Relaxed structures from a DFT study of Ge on Se's site in free-standing monolayer 2H-WSe2

They can include metastable forms and reference structures, such as a clean host or a free molecule. Learned potentials proposed many of the starting structures, and made any amorphous part.

A slab (GeSe71W36), relaxed in HSE06:
108
Lattice="19.7233 0 0 -9.8616 17.0809 0 0 0 19" pbc="T T F"
Se -0.003 1.87 7.617
Se 3.241 1.906 7.741
Se 16.481 1.906 7.742
Se -1.662 4.762 7.676
Se 1.661 4.76 7.679
Se -3.295 7.601 7.733
Se 0 7.621 7.715
Se 3.294 7.6 7.735
Se -4.931 10.436 7.746
Se 4.932 10.437 7.749
Se 8.215 10.421 7.75
Se 11.507 10.421 7.748
Se -1.645 10.457 7.735
Se 1.647 10.457 7.737
Se -6.569 13.274 7.739
Se -3.286 13.294 7.747
Se 3.288 13.295 7.75
Se 6.57 13.275 7.742
Se 9.861 13.258 7.729
Se -8.21 16.103 7.703
Se -4.933 16.137 7.747
Se 8.214 16.106 7.708
Se 6.555 1.903 7.768
Se 9.861 1.904 7.779
Se 13.167 1.903 7.769
Se 4.926 4.734 7.757
Se 8.214 4.736 7.773
Se 11.508 4.736 7.772
Se 14.795 4.735 7.756
Se 6.574 7.58 7.757
Se 9.861 7.575 7.764
Se 13.148 7.58 7.756
Se 0.001 13.303 7.752
Se -1.646 16.146 7.765
Se 1.648 16.146 7.766
Se 4.937 16.139 7.752
W 0.008 0.012 9.348
W -1.494 2.906 9.32
W 1.488 2.897 9.318
W -0.002 5.686 9.347
W 6.559 0.005 9.422
W 9.862 0.004 9.431
W 13.166 0.005 9.424
W 4.889 2.843 9.415
W 8.203 2.843 9.436
W 11.52 2.843 9.436
W 14.832 2.845 9.415
W -3.264 5.696 9.391
W 3.263 5.695 9.392
W 6.562 5.688 9.424
W 9.861 5.684 9.433
W 13.16 5.689 9.423
W -4.928 8.538 9.408
W 4.928 8.537 9.41
W 8.215 8.53 9.419
W 11.508 8.531 9.419
W -1.646 8.552 9.387
W 1.646 8.551 9.388
W -3.287 11.393 9.405
W 0.001 11.395 9.402
W 3.288 11.393 9.407
W 6.576 11.382 9.408
W 9.862 11.372 9.405
W 13.148 11.381 9.406
W -4.936 14.236 9.405
W -1.647 14.241 9.416
W 1.649 14.241 9.418
W 4.938 14.237 9.408
W 8.229 14.221 9.387
W 11.497 14.22 9.385
W -6.619 17.056 9.385
W 6.621 17.061 9.389
Se 3.14 1.903 11.014
Se 16.58 1.911 11.017
Se -1.589 4.739 11.038
Se 1.585 4.735 11.036
Se -0.001 7.582 11.029
Se -8.251 16.129 11.046
Se 8.259 16.133 11.046
Se 6.532 1.898 11.087
Se 9.861 1.899 11.094
Se 13.19 1.899 11.088
Se 4.894 4.74 11.071
Se 8.205 4.742 11.092
Se 11.517 4.743 11.092
Se 14.827 4.742 11.07
Se -3.271 7.59 11.058
Se 3.27 7.589 11.059
Se 6.563 7.589 11.081
Se 9.862 7.588 11.085
Se 13.159 7.59 11.079
Se -4.928 10.439 11.067
Se -1.641 10.44 11.06
Se 1.642 10.44 11.061
Se 4.929 10.439 11.069
Se 8.217 10.434 11.073
Se 11.507 10.434 11.072
Se -6.584 13.287 11.06
Se -3.295 13.289 11.071
Se 0 13.287 11.072
Se 3.296 13.289 11.073
Se 6.587 13.288 11.063
Se 9.863 13.276 11.056
Se -4.965 16.138 11.063
Se -1.654 16.135 11.083
Se 1.655 16.135 11.085
Se 4.967 16.141 11.066
Ge -0.002 1.766 11.383

A slab (GeSe71W36), relaxed in HSE06:
108
Lattice="19.7233 0 0 -9.8616 17.0809 0 0 0 19" pbc="T T F"
Se -0.006 1.899 7.62
Se 3.29 1.903 7.697
Se 6.575 1.9 7.736
Se 9.86 1.899 7.745
Se 13.143 1.898 7.734
Se 16.427 1.904 7.69
Se -1.653 4.748 7.689
Se 1.65 4.739 7.703
Se 4.933 4.746 7.737
Se 8.217 4.746 7.747
Se 11.501 4.746 7.745
Se 14.786 4.748 7.731
Se -3.291 7.595 7.733
Se 0.001 7.593 7.731
Se 3.289 7.59 7.74
Se 6.574 7.592 7.75
Se 13.145 7.594 7.744
Se -4.933 10.439 7.745
Se -1.643 10.439 7.74
Se 1.646 10.438 7.743
Se 8.217 10.438 7.75
Se 11.504 10.438 7.747
Se -6.576 13.284 7.736
Se -3.285 13.283 7.739
Se 0.002 13.284 7.744
Se 3.288 13.283 7.743
Se 6.576 13.283 7.74
Se 9.861 13.283 7.737
Se -8.222 16.128 7.696
Se -4.926 16.129 7.726
Se -1.64 16.131 7.739
Se 1.643 16.131 7.741
Se 4.931 16.131 7.733
Se 8.225 16.128 7.702
Se 9.859 7.593 7.751
Se 4.933 10.437 7.751
W 0.009 0.069 9.325
W -1.605 2.825 9.314
W 1.584 2.801 9.326
W 3.272 0.01 9.364
W 6.572 0.001 9.394
W 9.862 -0.001 9.403
W 13.153 0.003 9.396
W 16.46 0.014 9.368
W 4.917 2.843 9.387
W 8.213 2.846 9.405
W 11.508 2.847 9.404
W 14.802 2.845 9.382
W -3.28 5.686 9.382
W 0.001 5.666 9.366
W 3.278 5.681 9.39
W 6.571 5.692 9.407
W 9.86 5.693 9.41
W 13.149 5.694 9.401
W -4.93 8.538 9.403
W -1.645 8.535 9.395
W 1.643 8.535 9.399
W 4.927 8.536 9.41
W 8.216 8.542 9.413
W 11.505 8.542 9.41
W -6.577 11.392 9.405
W -3.286 11.387 9.403
W 0.001 11.384 9.404
W 3.287 11.387 9.408
W 6.576 11.392 9.41
W 9.861 11.391 9.407
W -8.222 14.249 9.387
W -4.933 14.235 9.394
W -1.644 14.234 9.402
W 1.646 14.235 9.404
W 4.935 14.237 9.399
W 8.223 14.248 9.39
Se 3.229 1.892 11.027
Se 16.493 1.906 11.022
Se -1.62 4.691 11.021
Se 1.611 4.686 11.025
Se 14.805 4.737 11.049
Se -0.002 7.562 11.043
Se -4.951 16.143 11.042
Se 4.956 16.148 11.044
Se -8.243 16.186 11.026
Se 8.254 16.188 11.025
Se 6.556 1.896 11.058
Se 9.861 1.897 11.065
Se 13.166 1.899 11.057
Se 4.916 4.734 11.057
Se 8.214 4.741 11.07
Se 11.51 4.743 11.067
Se -3.28 7.575 11.056
Se 3.276 7.573 11.062
Se 6.57 7.588 11.072
Se 9.862 7.592 11.072
Se 13.153 7.589 11.067
Se -4.93 10.439 11.064
Se -1.643 10.431 11.062
Se 1.642 10.431 11.065
Se 4.93 10.438 11.07
Se 8.219 10.444 11.072
Se 11.506 10.444 11.069
Se -6.582 13.302 11.058
Se -3.292 13.288 11.061
Se 0 13.285 11.064
Se 3.292 13.29 11.065
Se 6.584 13.303 11.062
Se 9.863 13.303 11.056
Se -1.649 16.134 11.062
Se 1.65 16.135 11.063
Ge 0.033 1.891 11.38

A slab (GeSe71W36, charge +2), relaxed in HSE06:
108
Lattice="19.7233 0 0 -9.8616 17.0809 0 0 0 19" pbc="T T F"
Se 0 1.898 7.484
Se 3.286 1.926 7.66
Se 6.579 1.904 7.72
Se 9.862 1.903 7.737
Se 13.144 1.904 7.719
Se 16.435 1.924 7.657
Se -1.665 4.734 7.657
Se 1.668 4.729 7.659
Se 8.221 4.748 7.736
Se 11.502 4.748 7.735
Se 4.942 4.75 7.723
Se 14.782 4.751 7.723
Se -3.294 7.594 7.718
Se 0.001 7.596 7.711
Se 3.295 7.592 7.72
Se 6.579 7.592 7.736
Se 9.862 7.591 7.745
Se 13.144 7.593 7.735
Se -4.935 10.436 7.737
Se -1.645 10.44 7.722
Se 1.647 10.439 7.722
Se 4.936 10.435 7.737
Se 8.22 10.433 7.736
Se 11.504 10.433 7.735
Se -6.575 13.277 7.718
Se -3.287 13.282 7.722
Se 0.001 13.285 7.731
Se 3.288 13.282 7.722
Se 6.578 13.277 7.72
Se 9.862 13.273 7.723
Se -8.238 16.119 7.659
Se -4.926 16.13 7.711
Se -1.641 16.134 7.722
Se 1.642 16.134 7.722
Se 4.927 16.129 7.713
Se 8.241 16.118 7.659
W -1.531 2.782 9.249
W 3.24 0.028 9.324
W 16.487 0.029 9.324
W 0 0.131 9.251
W 1.533 2.783 9.255
W 0.001 5.638 9.323
W 6.572 0.007 9.38
W 9.862 -0.002 9.392
W 13.151 0.008 9.38
W 4.91 2.843 9.371
W 8.21 2.85 9.397
W 14.813 2.842 9.37
W 11.514 2.851 9.397
W -3.273 5.68 9.368
W 3.274 5.677 9.37
W 6.576 5.694 9.397
W 9.862 5.69 9.406
W 13.148 5.694 9.396
W -1.648 8.534 9.379
W 1.649 8.534 9.379
W 4.93 8.531 9.397
W 8.216 8.541 9.406
W 11.508 8.542 9.405
W 14.794 8.531 9.396
W -3.285 11.388 9.391
W 0.001 11.379 9.388
W 3.287 11.388 9.391
W 6.582 11.392 9.397
W 9.862 11.385 9.396
W 13.142 11.392 9.396
W -4.938 14.233 9.379
W -1.649 14.238 9.388
W 1.651 14.238 9.388
W 4.939 14.232 9.38
W -8.222 14.252 9.369
W 8.225 14.253 9.37
Se 3.192 1.896 10.983
Se 6.55 1.896 11.048
Se 13.173 1.896 11.048
Se 16.529 1.895 10.985
Se -1.595 4.667 10.981
Se 1.595 4.662 10.983
Se 4.915 4.735 11.042
Se 14.81 4.736 11.04
Se 0.001 7.544 11.012
Se -3.273 7.572 11.047
Se 3.274 7.57 11.047
Se -6.584 13.306 11.047
Se 0.001 13.285 11.046
Se 6.585 13.306 11.048
Se 9.863 13.303 11.041
Se -8.261 16.212 10.982
Se -4.971 16.156 11.013
Se 4.972 16.155 11.012
Se 8.262 16.212 10.986
Se 9.862 1.897 11.056
Se 8.213 4.741 11.066
Se 11.511 4.742 11.066
Se 6.569 7.588 11.066
Se 9.862 7.591 11.068
Se 13.155 7.588 11.066
Se -4.929 10.439 11.055
Se -1.641 10.428 11.05
Se 1.642 10.428 11.051
Se 4.931 10.438 11.056
Se 8.219 10.444 11.066
Se 11.506 10.444 11.066
Se -3.294 13.292 11.051
Se 3.295 13.291 11.051
Se -1.652 16.135 11.051
Se 1.653 16.135 11.051
Ge -0.074 1.857 11.516

A slab (GeSe71W36, charge -1, net moment 1 μB), relaxed in r2SCAN+rVV10:
108
Lattice="19.7951 0 0 -9.8975 17.143 0 0 0 19" pbc="T T F"
Se 3.319 1.892 7.827
Se 6.604 1.901 7.842
Se 9.897 1.903 7.845
Se 13.191 1.901 7.839
Se 16.478 1.892 7.825
Se -1.647 4.784 7.825
Se 1.649 4.785 7.826
Se 4.948 4.761 7.843
Se 8.248 4.76 7.844
Se 11.547 4.76 7.843
Se 14.848 4.761 7.842
Se -3.299 7.625 7.84
Se 0.001 7.626 7.84
Se 3.301 7.625 7.84
Se 6.599 7.619 7.844
Se 9.898 7.619 7.845
Se 13.198 7.619 7.843
Se -4.948 10.477 7.845
Se -1.649 10.479 7.843
Se 1.65 10.479 7.842
Se 4.948 10.477 7.844
Se 8.248 10.476 7.844
Se 11.548 10.477 7.844
Se -6.592 13.33 7.842
Se -3.297 13.332 7.844
Se -0.001 13.333 7.844
Se 3.297 13.332 7.842
Se 6.594 13.329 7.84
Se 9.899 13.335 7.843
Se -8.227 16.181 7.829
Se -4.942 16.187 7.844
Se -1.648 16.188 7.844
Se 1.646 16.188 7.842
Se 4.943 16.186 7.841
Se 8.228 16.18 7.826
Se 0.001 1.905 7.871
W 4.955 2.85 9.502
W 14.841 2.848 9.499
W 1.689 2.88 9.491
W 8.249 2.855 9.509
W 11.547 2.855 9.508
W 18.108 2.879 9.49
W -3.295 5.722 9.5
W 0 5.723 9.502
W 3.296 5.723 9.501
W 6.599 5.714 9.507
W 9.898 5.713 9.508
W 13.197 5.714 9.506
W -4.947 8.572 9.508
W -1.65 8.577 9.506
W 1.651 8.577 9.506
W 4.948 8.573 9.508
W 8.248 8.572 9.508
W 11.549 8.572 9.508
W -6.596 11.429 9.509
W -3.297 11.429 9.509
W 0 11.429 9.508
W 3.298 11.429 9.508
W 6.597 11.428 9.508
W 9.897 11.428 9.507
W -8.238 14.285 9.502
W -4.944 14.282 9.509
W -1.648 14.285 9.51
W 1.649 14.284 9.508
W 4.945 14.281 9.506
W 8.239 14.285 9.501
W -6.591 17.139 9.505
W -3.293 17.14 9.509
W 0 17.14 9.509
W 3.294 17.14 9.506
W 6.591 17.139 9.501
W 9.897 17.099 9.491
Ge 0.001 1.905 11.097
Se 3.295 1.903 11.171
Se 6.598 1.903 11.174
Se 9.898 1.903 11.173
Se 13.198 1.902 11.171
Se 16.501 1.901 11.168
Se -1.645 4.76 11.169
Se 1.645 4.762 11.169
Se 4.944 4.76 11.164
Se 8.247 4.761 11.172
Se 11.549 4.76 11.171
Se 14.852 4.758 11.162
Se -3.297 7.618 11.171
Se 0.001 7.622 11.169
Se 3.298 7.619 11.171
Se 6.598 7.618 11.172
Se 9.898 7.619 11.172
Se 13.198 7.617 11.172
Se -4.947 10.476 11.173
Se -1.648 10.477 11.174
Se 1.65 10.477 11.173
Se 4.948 10.477 11.172
Se 8.248 10.477 11.172
Se 11.547 10.477 11.173
Se -6.597 13.334 11.174
Se -3.297 13.332 11.175
Se 0.001 13.332 11.173
Se 3.298 13.333 11.173
Se 6.597 13.335 11.171
Se 9.897 13.339 11.165
Se -8.248 16.196 11.17
Se -4.946 16.189 11.172
Se -1.648 16.189 11.175
Se 1.649 16.188 11.173
Se 4.947 16.189 11.168
Se 8.246 16.195 11.169

A slab (GeSe71W36, charge -1, net moment 1 μB), relaxed in r2SCAN+rVV10:
108
Lattice="19.7951 0 0 -9.8975 17.143 0 0 0 19" pbc="T T F"
Se -0.001 1.892 7.683
Se -1.653 4.777 7.723
Se 1.651 4.774 7.725
Se 0.001 7.635 7.75
Se -8.238 16.175 7.733
Se 8.243 16.179 7.738
Se 3.279 1.904 7.752
Se 6.591 1.904 7.772
Se 9.898 1.905 7.781
Se 13.204 1.904 7.773
Se 16.517 1.906 7.754
Se 4.945 4.757 7.767
Se 8.246 4.756 7.78
Se 11.549 4.756 7.779
Se 14.849 4.758 7.766
Se -3.3 7.626 7.759
Se 3.3 7.624 7.76
Se 6.596 7.614 7.773
Se 9.897 7.611 7.777
Se 13.198 7.615 7.772
Se -4.947 10.476 7.768
Se -1.649 10.486 7.764
Se 1.651 10.486 7.765
Se 4.948 10.476 7.77
Se 8.246 10.469 7.77
Se 11.55 10.469 7.769
Se -6.592 13.327 7.761
Se -3.296 13.337 7.768
Se 0.001 13.341 7.772
Se 3.299 13.338 7.77
Se 6.594 13.329 7.763
Se 9.898 13.321 7.755
Se -4.948 16.191 7.763
Se -1.649 16.194 7.776
Se 1.652 16.195 7.776
Se 4.952 16.193 7.765
W 0.009 0.019 9.384
W 6.592 0 9.435
W 9.899 0 9.443
W 13.205 0 9.436
W -1.564 2.879 9.376
W 1.563 2.869 9.374
W 4.929 2.852 9.425
W 8.24 2.852 9.443
W 11.555 2.852 9.443
W 14.865 2.855 9.425
W -3.286 5.715 9.416
W -0.002 5.713 9.397
W 3.285 5.713 9.417
W 6.59 5.71 9.437
W 9.897 5.709 9.443
W 13.204 5.711 9.436
W -4.945 8.571 9.432
W -1.649 8.578 9.422
W 1.649 8.577 9.422
W 4.944 8.57 9.433
W 8.246 8.567 9.438
W 11.549 8.567 9.437
W -6.596 11.427 9.431
W -3.298 11.432 9.432
W 0.001 11.433 9.432
W 3.299 11.432 9.433
W 6.597 11.428 9.433
W 9.898 11.423 9.429
W -4.948 14.287 9.428
W -1.65 14.288 9.437
W 1.652 14.288 9.438
W 4.951 14.288 9.43
W 8.252 14.282 9.414
W 11.546 14.281 9.413
W -6.621 17.127 9.412
W 6.622 17.132 9.414
Se 3.215 1.909 11.056
Se 6.572 1.903 11.1
Se 9.898 1.904 11.106
Se 13.223 1.904 11.1
Se 16.58 1.915 11.057
Se -1.616 4.742 11.073
Se 1.612 4.736 11.07
Se 4.924 4.753 11.089
Se 8.24 4.758 11.104
Se 11.555 4.759 11.104
Se 14.87 4.756 11.089
Se -3.288 7.613 11.088
Se 0 7.61 11.076
Se 3.287 7.611 11.09
Se 6.591 7.615 11.1
Se 9.898 7.616 11.103
Se 13.204 7.616 11.099
Se -4.946 10.476 11.096
Se -1.648 10.476 11.093
Se 1.649 10.475 11.094
Se 4.948 10.476 11.097
Se 8.248 10.477 11.097
Se 11.548 10.476 11.097
Se -6.604 13.34 11.089
Se -3.303 13.336 11.098
Se 0.001 13.334 11.1
Se 3.305 13.337 11.099
Se 6.607 13.342 11.091
Se 9.899 13.337 11.083
Se -8.275 16.204 11.075
Se -4.969 16.197 11.089
Se -1.655 16.192 11.103
Se 1.657 16.193 11.103
Se 4.972 16.198 11.09
Se 8.283 16.208 11.073
Ge -0.005 1.85 11.317

A slab (GeSe71W36, charge -1, net moment 1 μB), relaxed in HSE06:
108
Lattice="19.7233 0 0 -9.8616 17.0809 0 0 0 19" pbc="T T F"
Se -0.001 1.887 7.682
Se 3.269 1.897 7.746
Se 16.455 1.898 7.747
Se -1.647 4.762 7.716
Se 1.646 4.76 7.717
Se 0 7.61 7.743
Se -8.208 16.116 7.729
Se 8.211 16.118 7.731
Se 6.567 1.898 7.769
Se 9.862 1.899 7.778
Se 13.156 1.898 7.769
Se 4.927 4.74 7.763
Se 8.216 4.739 7.776
Se 11.507 4.739 7.775
Se 14.795 4.741 7.761
Se -3.289 7.598 7.755
Se 3.288 7.597 7.756
Se 6.572 7.586 7.769
Se 9.861 7.584 7.773
Se 13.15 7.587 7.768
Se -4.929 10.438 7.764
Se -1.644 10.449 7.759
Se 1.645 10.449 7.76
Se 4.93 10.438 7.765
Se 8.216 10.43 7.766
Se 11.507 10.43 7.765
Se -6.569 13.279 7.757
Se -3.285 13.289 7.764
Se 0.001 13.293 7.767
Se 3.286 13.29 7.765
Se 6.57 13.28 7.758
Se 9.862 13.272 7.75
Se -4.931 16.133 7.76
Se -1.644 16.137 7.772
Se 1.645 16.137 7.772
Se 4.934 16.135 7.761
W 0.005 0.013 9.374
W 6.567 0.001 9.428
W 9.862 0.001 9.435
W 13.157 0.001 9.428
W 4.911 2.843 9.418
W 8.21 2.843 9.436
W 11.513 2.843 9.436
W 14.812 2.844 9.417
W -1.565 2.87 9.363
W 1.564 2.864 9.362
W -3.274 5.694 9.408
W -0.002 5.696 9.387
W 3.273 5.693 9.409
W 6.566 5.69 9.429
W 9.861 5.688 9.435
W 13.156 5.69 9.428
W -4.927 8.54 9.424
W -1.643 8.547 9.413
W 1.643 8.547 9.414
W 4.927 8.539 9.425
W 8.216 8.536 9.43
W 11.507 8.536 9.429
W -6.573 11.386 9.423
W -3.286 11.391 9.424
W 0 11.392 9.423
W 3.287 11.391 9.425
W 6.573 11.386 9.424
W 9.862 11.381 9.421
W -4.931 14.235 9.421
W -1.644 14.237 9.429
W 1.646 14.237 9.43
W 4.933 14.236 9.422
W 8.222 14.23 9.406
W 11.503 14.229 9.405
W -6.598 17.067 9.404
W 6.599 17.071 9.406
Se 3.202 1.904 11.046
Se 16.521 1.908 11.047
Se 6.548 1.897 11.089
Se 9.862 1.898 11.095
Se 13.175 1.898 11.089
Se -1.608 4.725 11.059
Se 1.605 4.721 11.058
Se 4.906 4.737 11.078
Se 8.21 4.742 11.094
Se 11.513 4.742 11.093
Se 14.816 4.739 11.077
Se -3.276 7.585 11.076
Se 0 7.583 11.063
Se 3.275 7.584 11.077
Se 6.567 7.588 11.089
Se 9.862 7.589 11.092
Se 13.156 7.588 11.088
Se -4.929 10.438 11.085
Se -1.642 10.438 11.081
Se 1.643 10.438 11.082
Se 4.929 10.438 11.086
Se 8.218 10.439 11.086
Se 11.506 10.438 11.085
Se -6.582 13.292 11.078
Se -3.292 13.288 11.086
Se 0 13.287 11.089
Se 3.293 13.289 11.087
Se 6.583 13.293 11.079
Se 9.862 13.288 11.071
Se -8.247 16.145 11.063
Se -4.953 16.139 11.077
Se -1.65 16.134 11.091
Se 1.651 16.134 11.092
Se 4.954 16.14 11.078
Se 8.251 16.148 11.062
Ge -0.005 1.84 11.318

A slab (GeSe71W36, charge -2), relaxed in r2SCAN+rVV10:
108
Lattice="19.7951 0 0 -9.8975 17.143 0 0 0 19" pbc="T T F"
Se 0.001 1.905 7.739
Se 3.305 1.896 7.772
Se 6.601 1.899 7.788
Se 9.897 1.902 7.792
Se 13.195 1.899 7.785
Se 16.492 1.895 7.769
Se -1.643 4.771 7.77
Se 1.645 4.77 7.772
Se 4.947 4.76 7.785
Se 8.247 4.759 7.793
Se 11.548 4.759 7.792
Se 14.849 4.76 7.783
Se -3.295 7.623 7.786
Se 0.001 7.625 7.782
Se 3.296 7.623 7.787
Se 6.596 7.619 7.793
Se 9.898 7.619 7.794
Se 13.2 7.62 7.792
Se -4.946 10.477 7.792
Se -1.648 10.479 7.79
Se 1.649 10.479 7.79
Se 4.947 10.477 7.792
Se 8.246 10.478 7.792
Se 11.549 10.479 7.793
Se -6.592 13.334 7.787
Se -3.296 13.332 7.791
Se 0 13.333 7.792
Se 3.296 13.332 7.789
Se 6.593 13.334 7.785
Se 9.899 13.336 7.784
Se -8.237 16.192 7.773
Se -4.944 16.188 7.783
Se -1.648 16.187 7.791
Se 1.646 16.187 7.79
Se 4.944 16.187 7.781
Se 8.238 16.19 7.769
W -0.001 0.032 9.421
W -1.621 2.841 9.42
W 1.622 2.84 9.422
W 4.947 2.853 9.442
W 14.849 2.851 9.439
W -3.294 5.715 9.44
W 0 5.719 9.439
W 3.295 5.714 9.442
W -8.244 14.29 9.441
W 4.944 14.287 9.45
W 8.245 14.29 9.44
W -6.593 17.141 9.441
W 3.297 17.137 9.45
W 6.595 17.14 9.437
W 8.247 2.852 9.456
W 11.549 2.852 9.454
W 6.595 5.712 9.453
W 9.898 5.712 9.456
W 13.201 5.711 9.451
W -4.943 8.572 9.455
W -1.646 8.575 9.451
W 1.647 8.575 9.451
W 4.944 8.573 9.455
W 8.247 8.573 9.456
W 11.549 8.572 9.456
W -6.594 11.432 9.455
W -3.296 11.429 9.456
W 0 11.43 9.456
W 3.297 11.43 9.455
W 6.595 11.432 9.454
W 9.897 11.434 9.452
W -4.943 14.287 9.452
W -1.647 14.284 9.457
W 1.648 14.284 9.456
W -3.297 17.137 9.453
W 0 17.139 9.456
Se 3.26 1.908 11.099
Se 6.587 1.901 11.115
Se 9.899 1.902 11.119
Se 13.21 1.901 11.113
Se 16.537 1.907 11.095
Se -1.632 4.726 11.097
Se 1.632 4.727 11.098
Se 4.935 4.754 11.107
Se 8.244 4.759 11.118
Se 11.552 4.758 11.117
Se 14.861 4.752 11.105
Se -3.29 7.609 11.114
Se 0.001 7.611 11.112
Se 3.291 7.61 11.114
Se 6.594 7.617 11.118
Se 9.898 7.619 11.119
Se 13.202 7.616 11.117
Se -4.947 10.476 11.119
Se -1.648 10.474 11.119
Se 1.649 10.475 11.119
Se 4.947 10.477 11.119
Se 8.248 10.482 11.117
Se 11.547 10.482 11.117
Se -6.602 13.345 11.115
Se -3.299 13.334 11.12
Se 0.001 13.333 11.121
Se 3.3 13.335 11.119
Se 6.602 13.346 11.113
Se 9.898 13.35 11.106
Se -8.271 16.224 11.097
Se -4.956 16.195 11.114
Se -1.651 16.189 11.12
Se 1.652 16.189 11.119
Se 4.957 16.195 11.11
Se 8.27 16.223 11.097
Ge -0.001 1.904 11.261

A slab (GeSe71W36, charge +2), relaxed in HSE06:
108
Lattice="19.7233 0 0 -9.8616 17.0809 0 0 0 19" pbc="T T F"
Se 3.344 1.883 7.802
Se 6.592 1.898 7.837
Se 9.862 1.898 7.831
Se 13.13 1.898 7.837
Se 16.377 1.884 7.8
Se 8.228 4.748 7.834
Se 11.496 4.749 7.834
Se -1.654 4.785 7.827
Se 1.652 4.787 7.825
Se 4.946 4.756 7.84
Se 14.778 4.755 7.842
Se -3.298 7.607 7.841
Se 0 7.609 7.842
Se 3.298 7.606 7.84
Se 6.576 7.598 7.836
Se 9.863 7.598 7.83
Se 13.148 7.598 7.837
Se -4.927 10.444 7.833
Se -1.641 10.44 7.842
Se 1.64 10.441 7.841
Se 4.928 10.444 7.832
Se 8.219 10.433 7.834
Se 11.505 10.434 7.835
Se -6.56 13.265 7.831
Se -3.284 13.281 7.838
Se 0 13.288 7.836
Se 3.283 13.28 7.836
Se 6.56 13.265 7.831
Se 9.862 13.276 7.845
Se -8.188 16.09 7.809
Se -4.926 16.128 7.849
Se -1.636 16.127 7.834
Se 1.635 16.127 7.833
Se 8.185 16.088 7.805
Se 4.927 16.129 7.851
Se 0.001 1.903 8.028
W 3.28 0.009 9.503
W 9.861 0.004 9.501
W 16.448 0.011 9.502
W 8.23 2.848 9.5
W 11.494 2.849 9.5
W 14.774 2.849 9.499
W 1.84 2.929 9.504
W 4.948 2.85 9.499
W 17.883 2.922 9.502
W -3.294 5.713 9.505
W 0.001 5.721 9.511
W 3.294 5.71 9.503
W 6.589 5.699 9.5
W 9.861 5.708 9.499
W 13.135 5.698 9.501
W -1.649 8.543 9.507
W 1.648 8.544 9.507
W 8.221 8.537 9.499
W 11.503 8.538 9.5
W -4.937 8.559 9.504
W 4.936 8.559 9.503
W -6.57 11.376 9.502
W -3.286 11.385 9.504
W 0 11.397 9.505
W 3.286 11.385 9.503
W 6.571 11.376 9.501
W 9.861 11.377 9.498
W -8.189 14.217 9.499
W -4.929 14.221 9.502
W -1.642 14.231 9.503
W 1.643 14.232 9.502
W 4.927 14.219 9.501
W 8.189 14.217 9.498
W 9.856 16.884 9.488
W -3.268 17.078 9.501
W 3.267 17.078 9.501
Ge 0.003 1.91 10.77
Se 3.344 1.885 11.199
Se 6.592 1.898 11.163
Se 9.862 1.899 11.17
Se 13.13 1.897 11.163
Se 16.379 1.885 11.2
Se 8.229 4.748 11.165
Se 11.494 4.749 11.165
Se -1.66 4.782 11.183
Se 1.66 4.786 11.186
Se 4.952 4.756 11.162
Se 14.772 4.755 11.162
Se -3.301 7.607 11.171
Se 0 7.614 11.175
Se 3.301 7.606 11.169
Se 6.579 7.598 11.164
Se 9.862 7.598 11.169
Se 13.145 7.597 11.165
Se -4.929 10.444 11.174
Se -1.642 10.443 11.169
Se 1.642 10.444 11.169
Se 4.93 10.444 11.172
Se 8.22 10.433 11.165
Se 11.503 10.434 11.165
Se -6.562 13.265 11.171
Se -3.285 13.283 11.168
Se 0.001 13.29 11.171
Se 3.284 13.282 11.168
Se 6.562 13.266 11.17
Se 9.861 13.274 11.153
Se -8.196 16.094 11.181
Se -4.924 16.128 11.155
Se -1.636 16.128 11.169
Se 1.636 16.128 11.169
Se 4.925 16.129 11.152
Se 8.194 16.092 11.184
